Relaxed structures: P212121 BeO2H2(011) on Fm-3m PbSe(100)

1 cell of BeO2H2(011) on 2 of PbSe(100), with [100] along [011]; the film is strained by +4.4% and −2.0% in the plane and −0.4% along its normal. The learned potential PET-MAD placed the film on the substrate, for up to three pairs of terminations. DFT then relaxed up to 6 Å on each side of the interface, with the rest of the substrate held and the rest of the film rigid, and the same atoms of each slab alone.

The interface (16 Be, 32 H, 32 O, 16 Pb and 16 Se atoms), relaxed in r2SCAN+rVV10:
112
Lattice="4.3452 0 0 0 8.6904 0 0 0 51.84" pbc="T T F"
Pb 2.167 2.171 6.592
Se 4.343 4.338 6.571
Pb 2.167 6.516 6.592
Se 4.343 8.683 6.571
Pb 4.342 0 9.469
Se 2.168 2.169 9.476
Pb 4.342 4.345 9.469
Se 2.168 6.514 9.476
Se 0 0 12.678
Pb 2.173 2.173 12.678
Se 0 4.345 12.678
Pb 2.173 6.518 12.678
Pb 0 0 15.75
Se 2.173 2.173 15.75
Pb 0 4.345 15.75
Se 2.173 6.518 15.75
Se 0 0 18.823
Pb 2.173 2.173 18.823
Se 0 4.345 18.823
Pb 2.173 6.518 18.823
Pb 0 0 21.895
Se 2.173 2.173 21.895
Pb 0 4.345 21.895
Se 2.173 6.518 21.895
Se 0.009 8.676 24.922
Pb 2.183 2.121 25.022
Se 0.009 4.33 25.07
Pb 2.179 6.526 25.058
Pb 4.343 4.34 27.933
Se 2.181 2.157 28.041
Pb 4.321 8.637 27.978
Se 2.183 6.485 28.077
H 2.553 1.842 30.333
H 1.149 0.391 30.506
O 0.292 8.63 30.478
H 0.528 7.021 30.885
O 2.582 1.547 31.265
H 4.343 3.456 31.304
O 0.51 6.243 31.502
Be 3.731 0.466 31.691
O 0.88 3.589 31.668
Be 1.396 5.041 31.773
H 2.107 7.726 32.063
Be 1.548 2.231 32.312
O 2.992 7.867 32.425
O 2.677 5.206 32.605
Be 3.749 6.429 32.67
O 0.343 1.238 32.77
H 2.848 4.393 33.115
H 3.289 2.241 33.532
O 2.407 2.645 33.647
H 0.527 0.89 33.662
O 0.123 6.32 34.135
H 1.022 6.685 34.228
H 2.625 8.025 34.168
H 0.615 4.483 34.675
Be 1.774 2.562 35.145
O 2.435 7.665 35.055
O 0.912 1.162 35.404
O 0.811 3.866 35.399
Be 3.647 6.665 35.521
H 0.015 1.414 35.695
H 2.187 5.029 35.924
Be 1.477 8.47 36.098
O 2.982 2.585 36.224
O 3.081 5.287 36.221
Be 3.946 3.886 36.476
O 0.26 7.474 36.561
H 2.763 2.028 36.987
H 3.259 8.448 37.283
H 0.481 7.121 37.446
O 2.354 0.09 37.451
O 0.18 3.738 37.971
H 2.649 5.399 37.969
H 1.083 4.072 38.14
H 0.588 1.804 38.438
O 2.435 5.05 38.858
Be 1.774 8.637 38.948
O 0.811 1.251 39.202
O 0.912 7.238 39.207
Be 3.647 4.05 39.324
H 0.015 7.489 39.498
H 2.187 2.414 39.727
Be 1.477 5.855 39.901
O 3.081 2.672 40.024
O 2.982 8.66 40.028
Be 3.946 1.272 40.279
O 0.26 4.859 40.364
H 2.763 8.104 40.79
H 3.188 5.842 41.222
H 0.463 4.492 41.252
O 2.283 6.187 41.293
O 0.258 1.193 41.769
H 2.747 2.955 41.795
H 1.141 1.598 41.852
H 0.659 8.102 42.28
O 2.578 2.599 42.682
Be 1.556 6.064 42.752
O 0.471 7.29 42.798
O 0.819 4.606 42.979
Be 3.759 1.593 43.119
H 4.266 4.699 43.352
Be 3.512 7.445 43.596
O 3.052 0.236 43.745
Be 1.604 3.369 43.754
O 2.647 6.261 43.931
H 2.135 0.37 43.997
O 0.494 2.209 44.173
H 2.639 5.42 44.523
O 2.383 3.999 44.973
H 0.426 2.01 45.104
H 3.194 3.572 45.247

The strained slab of P212121 BeO2H2(011) alone (16 Be, 32 H and 32 O atoms), relaxed in r2SCAN+rVV10:
80
Lattice="4.3452 0 0 0 8.6904 0 0 0 28.8" pbc="T T F"
H 4.336 8.672 6.552
O 0.368 8.642 7.434
H 1.936 1.051 7.596
H 0.531 7.066 7.876
O 2.563 1.511 8.188
H 0.001 3.422 8.245
O 0.477 6.229 8.419
Be 3.744 0.475 8.62
O 0.862 3.581 8.646
Be 1.351 5.036 8.769
H 2.118 7.775 9.005
Be 1.567 2.212 9.263
O 3.006 7.864 9.372
O 2.646 5.212 9.57
Be 3.728 6.423 9.613
O 0.342 1.234 9.701
H 2.835 4.393 10.065
H 3.299 2.232 10.485
H 0.51 0.879 10.593
O 2.417 2.64 10.588
O 0.116 6.303 11.07
H 2.621 8.015 11.111
H 1.013 6.671 11.167
H 0.604 4.467 11.614
O 2.424 7.648 11.993
Be 1.763 2.545 12.083
O 0.901 1.145 12.342
O 0.8 3.849 12.337
Be 3.636 6.648 12.459
H 0.003 1.397 12.633
H 2.175 5.012 12.862
Be 1.466 8.454 13.036
O 2.97 2.568 13.162
O 3.07 5.27 13.159
Be 3.934 3.87 13.414
O 0.249 7.457 13.499
H 2.752 2.011 13.925
H 3.247 8.432 14.221
O 2.342 0.073 14.389
H 0.469 7.105 14.384
O 0.169 3.721 14.909
H 2.638 5.382 14.907
H 1.072 4.055 15.078
H 0.577 1.787 15.376
O 2.424 5.033 15.796
Be 1.763 8.621 15.886
O 0.8 1.234 16.14
O 0.901 7.221 16.145
Be 3.636 4.034 16.262
H 0.003 7.473 16.436
H 2.175 2.397 16.665
Be 1.466 5.839 16.839
O 3.07 2.655 16.962
O 2.97 8.644 16.965
Be 3.934 1.255 17.217
O 0.249 4.842 17.302
H 2.752 8.087 17.728
H 0.452 4.475 18.19
H 3.177 5.825 18.161
O 2.272 6.17 18.231
O 0.247 1.177 18.707
H 2.736 2.938 18.733
H 1.129 1.581 18.79
H 0.647 8.085 19.218
O 2.566 2.583 19.62
Be 1.545 6.047 19.69
O 0.46 7.273 19.736
O 0.807 4.59 19.917
Be 3.748 1.576 20.057
H 4.255 4.682 20.29
Be 3.501 7.429 20.534
O 3.041 0.219 20.683
Be 1.593 3.353 20.692
H 2.123 0.354 20.935
O 2.635 6.244 20.869
O 0.483 2.192 21.111
H 2.627 5.404 21.461
O 2.372 3.982 21.911
H 0.415 1.993 22.041
H 3.182 3.556 22.185
